Relaxed structures: R-3m Bi3Se4(0001) on Im-3m W(111)

7 cells of Bi3Se4(0001) on 7 of W(111), with [5-1-40] along [2-31]; the film is strained by +3.2% and +3.2% in the plane and −5.5% along its normal. The learned potential PET-MAD placed the film on the substrate, for up to three pairs of terminations. DFT then relaxed up to 6 Å on each side of the interface, with the rest of the substrate held and the rest of the film rigid, and the same atoms of each slab alone.

The interface (21 Bi, 28 Se and 91 W atoms), relaxed in r2SCAN+rVV10:
140
Lattice="-2.2336 11.6064 0 -8.9346 -7.7376 0 0 0 35.84" pbc="T T F"
W -6.696 -3.872 6.809
W -8.93 -0.004 6.809
W -4.463 -0.004 6.809
W -11.163 3.865 6.809
W -6.696 3.865 6.809
W -2.229 3.865 6.809
W -4.463 7.734 6.809
W -8.928 -2.583 7.54
W -4.461 -2.583 7.54
W -6.694 1.285 7.54
W -2.227 1.286 7.54
W -8.928 5.154 7.54
W -4.461 5.154 7.54
W -2.227 9.023 7.54
W -8.93 -5.164 8.327
W -6.697 -1.295 8.327
W -2.229 -1.295 8.327
W -8.93 2.573 8.327
W -4.463 2.573 8.327
W -6.697 6.442 8.327
W -2.229 6.442 8.327
W -6.697 -3.871 9.297
W -8.931 -0.002 9.297
W -4.463 -0.002 9.297
W -11.164 3.867 9.297
W -6.697 3.867 9.297
W -2.23 3.867 9.297
W -4.463 7.735 9.297
W -8.932 -2.581 10.213
W -4.464 -2.581 10.213
W -6.698 1.288 10.213
W -2.231 1.288 10.213
W -8.932 5.157 10.213
W -4.464 5.156 10.213
W -2.231 9.025 10.213
W -8.933 -5.159 11.123
W -6.699 -1.29 11.123
W -2.232 -1.29 11.123
W -8.933 2.578 11.123
W -4.465 2.578 11.123
W -6.699 6.447 11.123
W -2.232 6.447 11.123
W -6.701 -3.869 12.046
W -8.935 0 12.046
W -4.467 0 12.046
W 0 0 12.046
W -6.701 3.869 12.046
W -2.234 3.869 12.046
W -4.467 7.738 12.046
W -8.927 -2.572 12.969
W -4.465 -2.572 12.982
W -6.711 1.286 12.975
W -2.226 1.282 12.974
W -8.931 5.153 12.983
W -4.474 5.158 12.963
W -2.231 9.039 12.973
W -8.921 -5.155 13.845
W -4.472 2.571 13.845
W -2.238 6.455 13.818
W -6.697 -1.28 13.877
W -2.226 -1.292 13.88
W -8.943 2.579 13.902
W -6.709 6.452 13.859
W -6.691 -3.862 14.797
W -8.95 0.006 14.809
W -4.475 0 14.811
W -11.158 3.875 14.837
W -6.709 3.866 14.806
W -2.228 3.861 14.773
W -4.471 7.749 14.79
W -8.909 -2.594 15.679
W -4.457 -2.579 15.717
W -6.713 1.284 15.718
W -2.222 1.292 15.673
W -8.933 5.177 15.746
W -4.473 5.151 15.65
W -2.272 9.036 15.721
W -4.427 2.582 16.544
W -2.288 6.38 16.481
W -8.912 -5.108 16.558
W -6.75 -1.279 16.644
W -2.253 -1.273 16.617
W -8.896 2.613 16.648
W -6.701 6.472 16.57
W -9.043 -0.088 17.421
W -4.431 0.025 17.416
W -6.629 3.858 17.418
W -2.225 3.852 17.38
W -4.46 7.652 17.441
W -6.621 -3.842 17.457
W -0.036 0.089 17.482
Se -10.727 1.602 18.307
Se -5.329 -1.936 18.815
Bi -6.789 1.216 18.806
Se -5.526 5.71 18.783
Se -1.962 6.038 18.945
Se -0.694 2.311 18.953
Bi -4.15 2.886 19.34
Bi -8.025 -1.942 19.448
Bi -2.321 -0.094 19.407
Bi -8.842 4.01 19.356
Se -6.7 -4.885 19.855
Se -4.761 8.652 19.887
Bi -6.547 6.71 21.189
Bi -2.325 8.207 21.151
Se -3.665 6.254 22.71
Se -5.063 -2.584 22.843
Se -8.599 0.138 22.782
Se -7.855 4.515 22.808
Se -3.021 10.497 22.752
Se -9.22 -4.289 22.866
Se -4.407 1.774 22.894
Bi -6.633 -4.672 24.296
Bi -5.995 -0.25 24.296
Bi -1.847 1.408 24.296
Bi -9.505 2.513 24.296
Bi -5.357 4.171 24.296
Bi -1.209 5.829 24.296
Bi -4.719 8.593 24.296
Se -8.23 -6.699 25.838
Se -7.592 -2.278 25.838
Se -3.444 -0.62 25.838
Se -6.954 2.144 25.838
Se -2.805 3.802 25.838
Se -6.316 6.565 25.838
Se -2.167 8.223 25.838
Bi -9.182 -4.305 27.742
Bi -5.034 -2.647 27.742
Bi -8.544 0.117 27.742
Bi -4.395 1.775 27.742
Bi -7.905 4.538 27.742
Bi -3.757 6.196 27.742
Bi -3.119 10.618 27.742
Se -6.631 -4.675 29.038
Se -5.993 -0.254 29.038
Se -1.845 1.404 29.038
Se -9.503 2.51 29.038
Se -5.355 4.168 29.038
Se -1.207 5.826 29.038
Se -4.717 8.589 29.038

The strained slab of R-3m Bi3Se4(0001) alone (21 Bi and 28 Se atoms), relaxed in r2SCAN+rVV10:
49
Lattice="-2.2336 11.6064 0 -8.9346 -7.7376 0 0 0 23.04" pbc="T T F"
Se -6.63 -4.619 6.779
Se -5.992 -0.197 6.779
Se -1.844 1.461 6.779
Se -9.502 2.566 6.779
Se -5.354 4.224 6.779
Se -1.206 5.882 6.779
Se -4.716 8.646 6.779
Bi -8.223 -6.645 8.074
Bi -7.585 -2.224 8.074
Bi -3.437 -0.566 8.074
Bi -6.947 2.197 8.074
Bi -2.798 3.856 8.074
Bi -6.309 6.619 8.074
Bi -2.16 8.277 8.074
Se -9.184 -4.247 9.981
Se -5.035 -2.589 9.981
Se -8.546 0.174 9.981
Se -4.397 1.832 9.981
Se -7.907 4.596 9.981
Se -3.759 6.254 9.981
Se -3.121 10.675 9.981
Bi -6.628 -4.614 11.519
Bi -5.989 -0.192 11.519
Bi -1.841 1.466 11.519
Bi -9.499 2.571 11.519
Bi -5.351 4.229 11.519
Bi -1.203 5.888 11.519
Bi -4.713 8.651 11.519
Se -8.224 -6.641 13.061
Se -7.586 -2.219 13.061
Se -3.438 -0.561 13.061
Se -6.948 2.202 13.061
Se -2.8 3.86 13.061
Se -6.31 6.623 13.061
Se -2.162 8.282 13.061
Bi -9.176 -4.247 14.965
Bi -5.028 -2.589 14.965
Bi -8.538 0.175 14.965
Bi -4.39 1.833 14.965
Bi -7.9 4.596 14.965
Bi -3.752 6.254 14.965
Bi -3.113 10.676 14.965
Se -6.625 -4.617 16.261
Se -5.987 -0.195 16.261
Se -1.839 1.463 16.261
Se -9.497 2.568 16.261
Se -5.349 4.226 16.261
Se -1.201 5.884 16.261
Se -4.711 8.648 16.261
